Relaxed structures from a DFT study of the reaction B2H6(g) → BH3* + BH3(g) (dissociative adsorption) at the two atoms of one dimer (bare Si and bare Si) on otherwise H-covered Si(001)-2×1, with one Ga atom just under the site

They can include metastable forms and reference structures, such as a clean host or a free molecule. Learned potentials proposed many of the starting structures, and made any amorphous part.

A slab (B2GaH52Si111, net moment 1 μB), relaxed in r2SCAN+rVV10 with the first 64 atoms held:
166
Lattice="15.3748 0 0 0 15.3748 0 0 0 25" pbc="T T F"
H 1.922 0.789 6
H 5.766 0.789 6
H 9.609 0.789 6
H 13.453 0.789 6
H 1.922 3.055 6
H 5.766 3.055 6
H 9.609 3.055 6
H 13.453 3.055 6
H 1.922 4.633 6
H 5.766 4.633 6
H 9.609 4.633 6
H 13.453 4.633 6
H 1.922 6.899 6
H 5.766 6.899 6
H 9.609 6.899 6
H 13.453 6.899 6
H 1.922 8.476 6
H 5.766 8.476 6
H 9.609 8.476 6
H 13.453 8.476 6
H 1.922 10.742 6
H 5.766 10.742 6
H 9.609 10.742 6
H 13.453 10.742 6
H 1.922 12.32 6
H 5.766 12.32 6
H 9.609 12.32 6
H 13.453 12.32 6
H 1.922 14.586 6
H 5.766 14.586 6
H 9.609 14.586 6
H 13.453 14.586 6
Si 1.922 1.922 6.968
Si 5.766 1.922 6.968
Si 9.609 1.922 6.968
Si 13.453 1.922 6.968
Si 1.922 5.766 6.968
Si 5.766 5.766 6.968
Si 9.609 5.766 6.968
Si 13.453 5.766 6.968
Si 1.922 9.609 6.968
Si 5.766 9.609 6.968
Si 9.609 9.609 6.968
Si 13.453 9.609 6.968
Si 1.922 13.453 6.968
Si 5.766 13.453 6.968
Si 9.609 13.453 6.968
Si 13.453 13.453 6.968
Si 0 1.922 8.327
Si 3.844 1.922 8.327
Si 7.687 1.922 8.327
Si 11.531 1.922 8.327
Si 0 5.766 8.327
Si 3.844 5.766 8.327
Si 7.687 5.766 8.327
Si 11.531 5.766 8.327
Si 0 9.609 8.327
Si 3.844 9.609 8.327
Si 7.687 9.609 8.327
Si 11.531 9.609 8.327
Si 0 13.453 8.327
Si 3.844 13.453 8.327
Si 7.687 13.453 8.327
Si 11.531 13.453 8.327
Si 3.883 0.001 9.687
Si 7.656 0.001 9.686
Si 11.565 0 9.683
Si 15.348 -0.001 9.682
Si 3.87 3.838 9.68
Si 7.648 3.848 9.695
Si 11.548 3.846 9.694
Si 15.337 3.841 9.681
Si 3.875 7.689 9.681
Si 7.657 7.685 9.693
Si 11.565 7.688 9.682
Si 15.342 7.688 9.681
Si 3.878 11.531 9.681
Si 7.653 11.53 9.682
Si 11.57 11.532 9.678
Si 15.35 11.532 9.68
Si 9.615 11.545 10.947
Si 1.927 0 10.958
Si 9.612 0.012 10.959
Si 1.915 3.84 10.954
Si 9.597 3.868 10.99
Si 1.919 7.686 10.954
Si 9.621 7.677 10.967
Si 1.927 11.531 10.959
Si 5.772 0.005 11.135
Si 5.746 3.844 11.126
Si 13.448 3.837 11.12
Si 5.756 7.67 11.125
Si 13.454 7.681 11.121
Si 5.764 11.531 11.124
Si 13.462 11.537 11.113
Si 13.459 15.371 11.117
Si 1.927 1.922 12.275
Si 9.612 1.929 12.285
Si 1.889 5.763 12.266
Si 9.599 5.798 12.339
Si 1.929 9.607 12.272
Si 9.632 9.615 12.255
Si 1.928 13.453 12.274
Si 9.614 13.459 12.27
Si 5.779 1.928 12.543
Si 13.461 1.913 12.519
Si 5.708 5.757 12.525
Si 13.459 5.756 12.522
Si 5.753 9.6 12.514
Si 13.477 9.615 12.504
Si 5.768 13.449 12.528
Si 13.463 13.452 12.52
Si 3.691 5.76 13.746
Si 7.797 9.647 13.732
Si 11.462 9.628 13.745
Si 0.111 1.917 13.763
Si 3.739 1.923 13.771
Si 7.815 1.893 13.795
Si 11.439 1.907 13.762
Si 11.456 5.725 13.775
Si 0.095 5.759 13.767
Si 0.115 9.612 13.761
Si 3.734 9.603 13.776
Si 7.802 13.437 13.764
Si 0.115 13.453 13.766
Si 3.738 13.452 13.77
Si 11.433 13.454 13.757
Ga 7.677 5.622 13.857
Si 8.525 7.667 14.726
Si 10.884 7.691 14.917
Si 0.72 -0.001 14.987
Si 3.128 0.001 14.988
Si 0.706 3.838 14.987
Si 3.113 3.845 14.984
Si 10.861 3.806 15.016
Si 0.697 7.686 14.98
Si 3.102 7.676 14.979
Si 0.719 11.531 14.986
Si 3.127 11.53 14.988
Si 8.432 11.528 14.981
Si 10.838 11.534 14.979
Si 8.417 15.341 14.99
Si 10.824 15.365 14.986
Si 8.463 3.746 15.088
H 0.165 3.835 16.379
H 11.463 3.805 16.382
H 3.653 3.862 16.377
H 6.16 7.543 16.401
H 0.161 7.693 16.373
H 3.621 7.666 16.379
H 0.182 11.528 16.379
H 3.66 11.531 16.384
H 7.887 11.495 16.372
H 11.371 11.528 16.374
H 7.885 15.339 16.385
H 0.183 15.371 16.38
H 3.661 15.372 16.383
H 11.367 15.359 16.377
H 7.998 3.635 16.51
H 8.195 8.062 16.468
B 7.25 7.321 16.806
H 7.558 6.056 16.853
H 7.275 7.545 18.127
B 7.625 6.282 18.162
H 8.758 6.186 18.499
H 6.735 5.676 18.66

A slab (B2GaH52Si111, net moment 1 μB), relaxed in r2SCAN+rVV10 with the first 64 atoms held:
166
Lattice="15.3748 0 0 0 15.3748 0 0 0 25" pbc="T T F"
H 1.922 0.789 6
H 5.766 0.789 6
H 9.609 0.789 6
H 13.453 0.789 6
H 1.922 3.055 6
H 5.766 3.055 6
H 9.609 3.055 6
H 13.453 3.055 6
H 1.922 4.633 6
H 5.766 4.633 6
H 9.609 4.633 6
H 13.453 4.633 6
H 1.922 6.899 6
H 5.766 6.899 6
H 9.609 6.899 6
H 13.453 6.899 6
H 1.922 8.476 6
H 5.766 8.476 6
H 9.609 8.476 6
H 13.453 8.476 6
H 1.922 10.742 6
H 5.766 10.742 6
H 9.609 10.742 6
H 13.453 10.742 6
H 1.922 12.32 6
H 5.766 12.32 6
H 9.609 12.32 6
H 13.453 12.32 6
H 1.922 14.586 6
H 5.766 14.586 6
H 9.609 14.586 6
H 13.453 14.586 6
Si 1.922 1.922 6.968
Si 5.766 1.922 6.968
Si 9.609 1.922 6.968
Si 13.453 1.922 6.968
Si 1.922 5.766 6.968
Si 5.766 5.766 6.968
Si 9.609 5.766 6.968
Si 13.453 5.766 6.968
Si 1.922 9.609 6.968
Si 5.766 9.609 6.968
Si 9.609 9.609 6.968
Si 13.453 9.609 6.968
Si 1.922 13.453 6.968
Si 5.766 13.453 6.968
Si 9.609 13.453 6.968
Si 13.453 13.453 6.968
Si 0 1.922 8.327
Si 3.844 1.922 8.327
Si 7.687 1.922 8.327
Si 11.531 1.922 8.327
Si 0 5.766 8.327
Si 3.844 5.766 8.327
Si 7.687 5.766 8.327
Si 11.531 5.766 8.327
Si 0 9.609 8.327
Si 3.844 9.609 8.327
Si 7.687 9.609 8.327
Si 11.531 9.609 8.327
Si 0 13.453 8.327
Si 3.844 13.453 8.327
Si 7.687 13.453 8.327
Si 11.531 13.453 8.327
Si 3.883 0 9.687
Si 7.656 0.001 9.686
Si 11.566 0 9.683
Si 15.349 -0.001 9.682
Si 3.867 3.837 9.678
Si 7.646 3.848 9.695
Si 11.542 3.849 9.699
Si 15.335 3.841 9.681
Si 3.877 7.689 9.681
Si 7.659 7.685 9.694
Si 11.567 7.687 9.682
Si 15.342 7.688 9.681
Si 3.877 11.531 9.68
Si 7.654 11.531 9.68
Si 11.573 11.532 9.677
Si 15.351 11.532 9.68
Si 9.617 11.551 10.941
Si 1.927 -0.001 10.958
Si 9.612 0.015 10.959
Si 1.913 3.839 10.953
Si 9.589 3.878 11
Si 1.921 7.685 10.954
Si 9.624 7.681 10.968
Si 1.927 11.53 10.959
Si 5.772 0.003 11.135
Si 5.743 3.838 11.12
Si 13.447 3.837 11.122
Si 5.759 7.667 11.125
Si 13.455 7.681 11.123
Si 5.764 11.53 11.12
Si 13.464 11.535 11.115
Si 13.46 15.371 11.117
Si 9.639 9.621 12.249
Si 1.927 1.921 12.275
Si 9.61 1.931 12.285
Si 1.889 5.762 12.266
Si 1.931 9.606 12.271
Si 1.929 13.452 12.274
Si 9.616 13.461 12.268
Si 9.589 5.815 12.359
Si 5.779 1.925 12.543
Si 13.462 1.912 12.519
Si 5.706 5.747 12.515
Si 13.462 5.757 12.526
Si 5.756 9.601 12.509
Si 13.482 9.613 12.508
Si 5.769 13.446 12.527
Si 13.465 13.451 12.52
Si 3.694 5.756 13.742
Si 7.799 9.644 13.725
Si 11.464 9.63 13.746
Si 0.112 1.916 13.764
Si 3.739 1.922 13.771
Si 7.815 1.882 13.797
Si 11.439 1.905 13.761
Si 11.459 5.724 13.78
Si 0.099 5.76 13.771
Si 0.121 9.609 13.765
Si 3.739 9.604 13.771
Si 7.804 13.428 13.762
Si 0.116 13.451 13.766
Si 3.74 13.451 13.77
Si 11.434 13.453 13.755
Ga 7.641 5.605 13.888
Si 8.517 7.632 14.653
Si 10.858 7.691 14.9
Si 3.129 -0.001 14.988
Si 0.709 3.836 14.988
Si 3.115 3.843 14.985
Si 10.859 3.803 15.015
Si 0.713 7.684 14.985
Si 3.12 7.675 14.977
Si 0.723 11.53 14.986
Si 3.131 11.528 14.987
Si 8.437 11.52 14.981
Si 10.841 11.534 14.981
Si 8.417 15.33 14.989
Si 0.721 15.372 14.987
Si 10.824 15.363 14.985
Si 8.462 3.733 15.09
H 0.168 3.833 16.38
H 11.456 3.802 16.384
H 3.655 3.86 16.377
H 0.178 7.693 16.379
H 3.658 7.667 16.371
H 0.187 11.527 16.38
H 3.665 11.527 16.382
H 7.887 11.49 16.37
H 11.375 11.531 16.375
H 7.886 15.329 16.385
H 0.184 15.369 16.38
H 3.662 15.371 16.383
H 11.368 15.357 16.376
H 8.005 3.625 16.512
H 7.86 8.135 16.561
H 6.111 5.954 17.079
H 8.128 6.241 17.344
B 8.025 7.515 17.597
B 6.927 6.197 17.906
H 6.877 7.487 18.219
H 8.89 7.86 18.331
H 7.024 5.586 18.919

A slab (B2GaH52Si111, net moment 1 μB), relaxed in r2SCAN+rVV10 with the first 64 atoms held:
166
Lattice="15.3748 0 0 0 15.3748 0 0 0 25" pbc="T T F"
H 1.922 0.789 6
H 5.766 0.789 6
H 9.609 0.789 6
H 13.453 0.789 6
H 1.922 3.055 6
H 5.766 3.055 6
H 9.609 3.055 6
H 13.453 3.055 6
H 1.922 4.633 6
H 5.766 4.633 6
H 9.609 4.633 6
H 13.453 4.633 6
H 1.922 6.899 6
H 5.766 6.899 6
H 9.609 6.899 6
H 13.453 6.899 6
H 1.922 8.476 6
H 5.766 8.476 6
H 9.609 8.476 6
H 13.453 8.476 6
H 1.922 10.742 6
H 5.766 10.742 6
H 9.609 10.742 6
H 13.453 10.742 6
H 1.922 12.32 6
H 5.766 12.32 6
H 9.609 12.32 6
H 13.453 12.32 6
H 1.922 14.586 6
H 5.766 14.586 6
H 9.609 14.586 6
H 13.453 14.586 6
Si 1.922 1.922 6.968
Si 5.766 1.922 6.968
Si 9.609 1.922 6.968
Si 13.453 1.922 6.968
Si 1.922 5.766 6.968
Si 5.766 5.766 6.968
Si 9.609 5.766 6.968
Si 13.453 5.766 6.968
Si 1.922 9.609 6.968
Si 5.766 9.609 6.968
Si 9.609 9.609 6.968
Si 13.453 9.609 6.968
Si 1.922 13.453 6.968
Si 5.766 13.453 6.968
Si 9.609 13.453 6.968
Si 13.453 13.453 6.968
Si 0 1.922 8.327
Si 3.844 1.922 8.327
Si 7.687 1.922 8.327
Si 11.531 1.922 8.327
Si 0 5.766 8.327
Si 3.844 5.766 8.327
Si 7.687 5.766 8.327
Si 11.531 5.766 8.327
Si 0 9.609 8.327
Si 3.844 9.609 8.327
Si 7.687 9.609 8.327
Si 11.531 9.609 8.327
Si 0 13.453 8.327
Si 3.844 13.453 8.327
Si 7.687 13.453 8.327
Si 11.531 13.453 8.327
Si 3.884 -0.001 9.687
Si 7.656 0.001 9.685
Si 11.567 -0.001 9.682
Si 3.863 3.836 9.677
Si 15.331 3.84 9.679
Si 7.641 3.85 9.698
Si 11.528 3.856 9.711
Si 3.879 7.687 9.681
Si 7.66 7.684 9.695
Si 11.571 7.686 9.68
Si 15.344 7.687 9.681
Si 3.88 11.53 9.68
Si 7.654 11.531 9.679
Si 11.579 11.533 9.671
Si 15.354 11.532 9.678
Si 15.35 15.373 9.681
Si 9.623 11.566 10.928
Si 9.613 0.022 10.954
Si 1.909 3.835 10.952
Si 9.568 3.9 11.026
Si 1.922 7.684 10.954
Si 9.629 7.697 10.965
Si 1.93 11.527 10.958
Si 1.928 15.371 10.958
Si 5.737 3.83 11.121
Si 13.443 3.832 11.119
Si 5.761 7.665 11.128
Si 13.459 7.677 11.122
Si 5.765 11.523 11.121
Si 13.467 11.534 11.111
Si 5.772 15.371 11.136
Si 13.462 15.368 11.115
Si 9.647 9.644 12.232
Si 1.927 1.917 12.275
Si 9.608 1.933 12.286
Si 1.888 5.758 12.262
Si 1.937 9.604 12.272
Si 1.932 13.449 12.274
Si 9.62 13.468 12.262
Si 9.598 5.863 12.4
Si 5.779 1.916 12.544
Si 13.462 1.907 12.518
Si 5.699 5.739 12.516
Si 13.47 5.748 12.52
Si 5.76 9.595 12.515
Si 13.487 9.612 12.501
Si 5.771 13.438 12.528
Si 13.468 13.449 12.517
Si 3.687 5.75 13.742
Si 7.814 9.606 13.712
Si 11.47 9.63 13.731
Si 11.438 13.45 13.749
Si 0.112 1.911 13.764
Si 3.738 1.916 13.772
Si 7.816 1.85 13.796
Si 11.44 1.897 13.758
Si 11.483 5.712 13.795
Si 0.1 5.754 13.768
Si 0.122 9.608 13.759
Si 3.741 9.598 13.779
Si 0.118 13.447 13.765
Si 3.741 13.445 13.771
Si 7.81 13.401 13.756
Ga 7.587 5.555 13.953
Si 8.553 7.568 14.572
Si 10.863 7.687 14.877
Si 0.707 3.832 14.988
Si 3.113 3.837 14.985
Si 10.864 3.789 15.019
Si 0.703 7.681 14.978
Si 3.107 7.669 14.975
Si 0.724 11.526 14.985
Si 3.131 11.523 14.992
Si 8.451 11.489 14.97
Si 10.851 11.528 14.972
Si 8.419 15.3 14.988
Si 0.721 15.367 14.987
Si 3.13 15.368 14.989
Si 10.826 15.353 14.983
Si 8.469 3.684 15.102
H 5.751 9.487 16.183
H 0.165 3.831 16.379
H 11.463 3.783 16.386
H 3.655 3.859 16.376
H 3.622 7.642 16.376
H 0.168 7.691 16.372
H 0.183 11.523 16.377
H 3.661 11.527 16.388
H 7.909 11.488 16.36
H 11.386 11.526 16.365
H 7.888 15.308 16.383
H 0.183 15.364 16.379
H 3.662 15.367 16.384
H 11.373 15.351 16.373
H 8.012 3.57 16.519
H 6.458 7.695 16.956
B 6.127 8.83 17.102
H 7.082 9.481 17.725
H 5.247 8.893 18.074
B 6.196 9.562 18.692
H 5.86 10.695 18.814
H 6.578 8.914 19.611

A slab (BGaH49Si111, net moment 1 μB), relaxed in r2SCAN+rVV10 with the first 64 atoms held:
162
Lattice="15.3748 0 0 0 15.3748 0 0 0 25" pbc="T T F"
H 1.922 0.789 6
H 5.766 0.789 6
H 9.609 0.789 6
H 13.453 0.789 6
H 1.922 3.055 6
H 5.766 3.055 6
H 9.609 3.055 6
H 13.453 3.055 6
H 1.922 4.633 6
H 5.766 4.633 6
H 9.609 4.633 6
H 13.453 4.633 6
H 1.922 6.899 6
H 5.766 6.899 6
H 9.609 6.899 6
H 13.453 6.899 6
H 1.922 8.476 6
H 5.766 8.476 6
H 9.609 8.476 6
H 13.453 8.476 6
H 1.922 10.742 6
H 5.766 10.742 6
H 9.609 10.742 6
H 13.453 10.742 6
H 1.922 12.32 6
H 5.766 12.32 6
H 9.609 12.32 6
H 13.453 12.32 6
H 1.922 14.586 6
H 5.766 14.586 6
H 9.609 14.586 6
H 13.453 14.586 6
Si 1.922 1.922 6.968
Si 5.766 1.922 6.968
Si 9.609 1.922 6.968
Si 13.453 1.922 6.968
Si 1.922 5.766 6.968
Si 5.766 5.766 6.968
Si 9.609 5.766 6.968
Si 13.453 5.766 6.968
Si 1.922 9.609 6.968
Si 5.766 9.609 6.968
Si 9.609 9.609 6.968
Si 13.453 9.609 6.968
Si 1.922 13.453 6.968
Si 5.766 13.453 6.968
Si 9.609 13.453 6.968
Si 13.453 13.453 6.968
Si 0 1.922 8.327
Si 3.844 1.922 8.327
Si 7.687 1.922 8.327
Si 11.531 1.922 8.327
Si 0 5.766 8.327
Si 3.844 5.766 8.327
Si 7.687 5.766 8.327
Si 11.531 5.766 8.327
Si 0 9.609 8.327
Si 3.844 9.609 8.327
Si 7.687 9.609 8.327
Si 11.531 9.609 8.327
Si 0 13.453 8.327
Si 3.844 13.453 8.327
Si 7.687 13.453 8.327
Si 11.531 13.453 8.327
Si 3.883 0 9.685
Si 7.657 0.001 9.686
Si 11.567 0 9.684
Si 15.349 -0.001 9.683
Si 3.87 3.838 9.678
Si 7.643 3.847 9.692
Si 11.549 3.85 9.698
Si 15.339 3.841 9.68
Si 3.878 7.69 9.682
Si 7.653 7.685 9.693
Si 11.559 7.686 9.688
Si 15.342 7.688 9.683
Si 3.883 11.53 9.683
Si 7.651 11.533 9.677
Si 11.577 11.533 9.674
Si 15.354 11.532 9.68
Si 9.617 11.56 10.927
Si 1.928 -0.001 10.958
Si 9.614 0.011 10.959
Si 1.916 3.838 10.953
Si 9.585 3.86 10.989
Si 1.922 7.685 10.955
Si 9.608 7.688 10.979
Si 1.931 11.529 10.959
Si 5.771 0.002 11.133
Si 5.745 3.838 11.123
Si 13.453 3.834 11.121
Si 5.759 7.672 11.13
Si 13.452 7.679 11.124
Si 5.77 11.524 11.128
Si 13.467 11.537 11.113
Si 13.46 15.371 11.12
Si 9.617 9.646 12.241
Si 1.929 1.919 12.274
Si 9.611 1.925 12.286
Si 1.901 5.761 12.264
Si 9.603 5.796 12.339
Si 1.936 9.606 12.273
Si 1.93 13.451 12.274
Si 9.616 13.459 12.268
Si 5.781 1.922 12.539
Si 13.464 1.912 12.523
Si 5.734 5.749 12.517
Si 13.475 5.752 12.523
Si 5.779 9.598 12.528
Si 13.486 9.614 12.505
Si 5.77 13.447 12.525
Si 13.465 13.45 12.524
Si 3.71 5.756 13.739
Si 11.45 9.684 13.722
Si 0.116 1.916 13.765
Si 3.742 1.92 13.769
Si 7.814 1.887 13.793
Si 11.439 1.907 13.763
Si 11.464 5.674 13.766
Si 0.111 5.758 13.772
Si 0.125 9.608 13.768
Si 3.747 9.602 13.772
Si 7.825 9.63 13.76
Si 3.742 13.45 13.769
Si 7.803 13.434 13.76
Si 0.119 13.45 13.767
Si 11.433 13.452 13.758
Ga 7.665 5.648 13.915
Si 10.782 7.688 14.711
Si 8.387 7.669 14.893
Si 0.718 3.835 14.989
Si 3.125 3.844 14.982
Si 10.833 3.787 15.034
Si 0.722 7.683 14.985
Si 3.13 7.673 14.978
Si 0.727 11.53 14.988
Si 3.135 11.526 14.988
Si 8.416 11.534 14.994
Si 10.817 11.55 15.003
Si 8.413 15.336 14.985
Si 0.724 15.371 14.988
Si 3.132 15.373 14.988
Si 10.82 15.364 14.985
Si 8.436 3.735 15.099
H 10.983 7.77 16.337
H 0.177 3.835 16.38
H 11.452 3.804 16.392
H 3.665 3.858 16.373
H 0.183 7.689 16.378
H 3.665 7.662 16.371
H 0.188 11.527 16.381
H 3.668 11.529 16.383
H 7.875 11.524 16.385
H 11.377 11.526 16.385
H 7.882 15.333 16.38
H 0.186 15.369 16.38
H 3.665 15.371 16.382
H 11.366 15.358 16.375
H 7.99 3.587 16.517
B 9.653 7.758 16.564
H 9.517 8.836 17.07
H 9.556 6.744 17.191

A slab (BGaH49Si111, net moment 1 μB), relaxed in r2SCAN+rVV10 with the first 64 atoms held:
162
Lattice="15.3748 0 0 0 15.3748 0 0 0 25" pbc="T T F"
H 1.922 0.789 6
H 5.766 0.789 6
H 9.609 0.789 6
H 13.453 0.789 6
H 1.922 3.055 6
H 5.766 3.055 6
H 9.609 3.055 6
H 13.453 3.055 6
H 1.922 4.633 6
H 5.766 4.633 6
H 9.609 4.633 6
H 13.453 4.633 6
H 1.922 6.899 6
H 5.766 6.899 6
H 9.609 6.899 6
H 13.453 6.899 6
H 1.922 8.476 6
H 5.766 8.476 6
H 9.609 8.476 6
H 13.453 8.476 6
H 1.922 10.742 6
H 5.766 10.742 6
H 9.609 10.742 6
H 13.453 10.742 6
H 1.922 12.32 6
H 5.766 12.32 6
H 9.609 12.32 6
H 13.453 12.32 6
H 1.922 14.586 6
H 5.766 14.586 6
H 9.609 14.586 6
H 13.453 14.586 6
Si 1.922 1.922 6.968
Si 5.766 1.922 6.968
Si 9.609 1.922 6.968
Si 13.453 1.922 6.968
Si 1.922 5.766 6.968
Si 5.766 5.766 6.968
Si 9.609 5.766 6.968
Si 13.453 5.766 6.968
Si 1.922 9.609 6.968
Si 5.766 9.609 6.968
Si 9.609 9.609 6.968
Si 13.453 9.609 6.968
Si 1.922 13.453 6.968
Si 5.766 13.453 6.968
Si 9.609 13.453 6.968
Si 13.453 13.453 6.968
Si 0 1.922 8.327
Si 3.844 1.922 8.327
Si 7.687 1.922 8.327
Si 11.531 1.922 8.327
Si 0 5.766 8.327
Si 3.844 5.766 8.327
Si 7.687 5.766 8.327
Si 11.531 5.766 8.327
Si 0 9.609 8.327
Si 3.844 9.609 8.327
Si 7.687 9.609 8.327
Si 11.531 9.609 8.327
Si 0 13.453 8.327
Si 3.844 13.453 8.327
Si 7.687 13.453 8.327
Si 11.531 13.453 8.327
Si 3.884 -0.001 9.69
Si 7.657 0.002 9.688
Si 11.568 0 9.686
Si 3.856 3.836 9.676
Si 15.33 3.839 9.678
Si 7.638 3.851 9.695
Si 11.533 3.86 9.717
Si 3.874 7.687 9.676
Si 7.662 7.683 9.689
Si 11.593 7.686 9.673
Si 15.349 7.687 9.679
Si 3.877 11.53 9.682
Si 7.653 11.532 9.678
Si 11.579 11.532 9.677
Si 15.349 11.53 9.682
Si 15.348 15.372 9.682
Si 9.641 7.718 10.937
Si 9.616 11.565 10.931
Si 9.613 0.02 10.962
Si 1.906 3.834 10.956
Si 9.553 3.902 11.032
Si 1.923 7.684 10.957
Si 1.927 11.525 10.96
Si 1.927 15.369 10.959
Si 5.735 3.819 11.114
Si 13.448 3.833 11.126
Si 5.759 7.668 11.111
Si 13.471 7.68 11.129
Si 5.767 11.524 11.12
Si 13.465 11.525 11.123
Si 5.776 15.367 11.14
Si 13.462 15.363 11.121
Si 9.668 9.643 12.236
Si 1.927 1.914 12.275
Si 9.616 1.938 12.294
Si 1.896 5.758 12.264
Si 1.932 9.603 12.276
Si 1.929 13.446 12.275
Si 9.619 13.462 12.272
Si 9.691 5.888 12.365
Si 13.464 1.904 12.521
Si 5.696 5.746 12.493
Si 13.482 5.748 12.523
Si 5.762 9.588 12.504
Si 13.475 9.604 12.523
Si 5.774 13.434 12.536
Si 13.463 13.442 12.525
Si 5.78 1.916 12.551
Si 3.696 5.749 13.747
Si 7.816 9.564 13.698
Si 0.115 1.911 13.768
Si 3.737 1.913 13.774
Si 7.821 1.864 13.8
Si 11.445 1.905 13.767
Si 0.112 5.759 13.777
Si 11.508 5.788 13.824
Si 0.122 9.599 13.772
Si 3.745 9.596 13.771
Si 11.455 9.564 13.764
Si 0.118 13.441 13.769
Si 3.74 13.442 13.771
Si 7.812 13.377 13.769
Si 11.433 13.426 13.763
Ga 7.616 5.54 13.877
Si 8.805 7.55 14.431
Si 0.713 3.832 14.992
Si 3.12 3.834 14.988
Si 10.905 3.824 15.013
Si 0.719 7.68 15
Si 3.126 7.671 14.981
Si 8.461 11.443 14.986
Si 0.725 11.52 14.992
Si 3.133 11.519 14.989
Si 10.865 11.486 14.988
Si 8.424 15.298 14.998
Si 10.831 15.348 14.985
Si 0.721 15.364 14.989
Si 3.13 15.364 14.99
Si 8.512 3.712 15.118
Si 11.048 7.678 15.165
H 0.175 3.83 16.383
H 11.486 3.802 16.386
H 3.668 3.853 16.375
H 0.192 7.682 16.393
H 3.681 7.656 16.366
H 7.893 11.434 16.365
H 0.19 11.523 16.384
H 3.674 11.522 16.38
H 11.392 11.522 16.38
H 7.891 15.312 16.392
H 0.185 15.364 16.381
H 3.666 15.365 16.383
H 11.371 15.355 16.376
H 8.015 3.614 16.52
H 12.806 8.081 16.931
B 11.616 7.883 17.093
H 11.011 8.851 17.496
H 11.346 6.834 17.629

A slab (BGaH49Si111, net moment 1 μB), relaxed in r2SCAN+rVV10 with the first 64 atoms held:
162
Lattice="15.3748 0 0 0 15.3748 0 0 0 25" pbc="T T F"
H 1.922 0.789 6
H 5.766 0.789 6
H 9.609 0.789 6
H 13.453 0.789 6
H 1.922 3.055 6
H 5.766 3.055 6
H 9.609 3.055 6
H 13.453 3.055 6
H 1.922 4.633 6
H 5.766 4.633 6
H 9.609 4.633 6
H 13.453 4.633 6
H 1.922 6.899 6
H 5.766 6.899 6
H 9.609 6.899 6
H 13.453 6.899 6
H 1.922 8.476 6
H 5.766 8.476 6
H 9.609 8.476 6
H 13.453 8.476 6
H 1.922 10.742 6
H 5.766 10.742 6
H 9.609 10.742 6
H 13.453 10.742 6
H 1.922 12.32 6
H 5.766 12.32 6
H 9.609 12.32 6
H 13.453 12.32 6
H 1.922 14.586 6
H 5.766 14.586 6
H 9.609 14.586 6
H 13.453 14.586 6
Si 1.922 1.922 6.968
Si 5.766 1.922 6.968
Si 9.609 1.922 6.968
Si 13.453 1.922 6.968
Si 1.922 5.766 6.968
Si 5.766 5.766 6.968
Si 9.609 5.766 6.968
Si 13.453 5.766 6.968
Si 1.922 9.609 6.968
Si 5.766 9.609 6.968
Si 9.609 9.609 6.968
Si 13.453 9.609 6.968
Si 1.922 13.453 6.968
Si 5.766 13.453 6.968
Si 9.609 13.453 6.968
Si 13.453 13.453 6.968
Si 0 1.922 8.327
Si 3.844 1.922 8.327
Si 7.687 1.922 8.327
Si 11.531 1.922 8.327
Si 0 5.766 8.327
Si 3.844 5.766 8.327
Si 7.687 5.766 8.327
Si 11.531 5.766 8.327
Si 0 9.609 8.327
Si 3.844 9.609 8.327
Si 7.687 9.609 8.327
Si 11.531 9.609 8.327
Si 0 13.453 8.327
Si 3.844 13.453 8.327
Si 7.687 13.453 8.327
Si 11.531 13.453 8.327
Si 3.883 0 9.685
Si 7.657 0.001 9.686
Si 11.567 0 9.684
Si 15.348 -0.001 9.683
Si 3.869 3.837 9.678
Si 7.643 3.847 9.692
Si 15.338 3.841 9.68
Si 11.548 3.85 9.698
Si 3.878 7.69 9.682
Si 7.654 7.685 9.693
Si 11.56 7.686 9.688
Si 15.343 7.688 9.683
Si 3.883 11.53 9.683
Si 7.651 11.533 9.677
Si 11.578 11.533 9.673
Si 15.355 11.532 9.679
Si 9.618 11.562 10.926
Si 9.613 0.012 10.959
Si 1.916 3.838 10.953
Si 9.585 3.86 10.99
Si 1.922 7.685 10.955
Si 9.609 7.688 10.977
Si 1.931 11.529 10.959
Si 1.928 15.373 10.958
Si 5.771 0.001 11.133
Si 5.744 3.837 11.122
Si 13.453 3.834 11.12
Si 5.759 7.671 11.129
Si 13.453 7.679 11.123
Si 5.77 11.523 11.128
Si 13.467 11.537 11.113
Si 13.46 15.371 11.12
Si 9.62 9.647 12.238
Si 1.929 1.919 12.274
Si 9.61 1.925 12.286
Si 1.9 5.761 12.264
Si 9.6 5.799 12.341
Si 1.937 9.605 12.273
Si 1.931 13.451 12.274
Si 9.616 13.459 12.267
Si 5.78 1.921 12.539
Si 13.463 1.912 12.523
Si 5.732 5.748 12.516
Si 13.475 5.752 12.523
Si 5.78 9.596 12.528
Si 13.488 9.614 12.505
Si 5.77 13.446 12.525
Si 13.466 13.45 12.524
Si 3.709 5.755 13.74
Si 11.452 9.686 13.72
Si 0.116 1.916 13.765
Si 3.742 1.92 13.769
Si 7.814 1.885 13.793
Si 11.439 1.908 13.763
Si 11.463 5.674 13.765
Si 0.111 5.758 13.772
Si 0.126 9.608 13.768
Si 3.748 9.601 13.772
Si 7.829 9.626 13.756
Si 0.119 13.45 13.767
Si 3.742 13.449 13.769
Si 7.804 13.43 13.76
Si 11.433 13.453 13.757
Ga 7.664 5.642 13.911
Si 10.786 7.69 14.709
Si 8.393 7.663 14.886
Si 0.718 3.835 14.989
Si 3.124 3.843 14.982
Si 10.831 3.788 15.034
Si 0.722 7.682 14.985
Si 3.13 7.673 14.978
Si 0.728 11.53 14.988
Si 3.136 11.526 14.988
Si 8.418 11.53 14.994
Si 10.819 11.551 15.002
Si 8.413 15.334 14.984
Si 0.724 15.371 14.988
Si 3.132 15.372 14.988
Si 10.82 15.364 14.985
Si 8.434 3.732 15.1
H 10.982 7.78 16.333
H 0.177 3.834 16.38
H 11.45 3.804 16.392
H 3.665 3.858 16.374
H 0.184 7.689 16.378
H 3.666 7.662 16.372
H 0.189 11.527 16.381
H 3.669 11.529 16.383
H 7.877 11.52 16.384
H 11.38 11.525 16.384
H 7.882 15.331 16.38
H 0.186 15.369 16.38
H 3.665 15.37 16.382
H 11.365 15.359 16.375
H 7.987 3.582 16.518
B 9.652 7.724 16.563
H 9.49 8.787 17.092
H 9.576 6.694 17.165
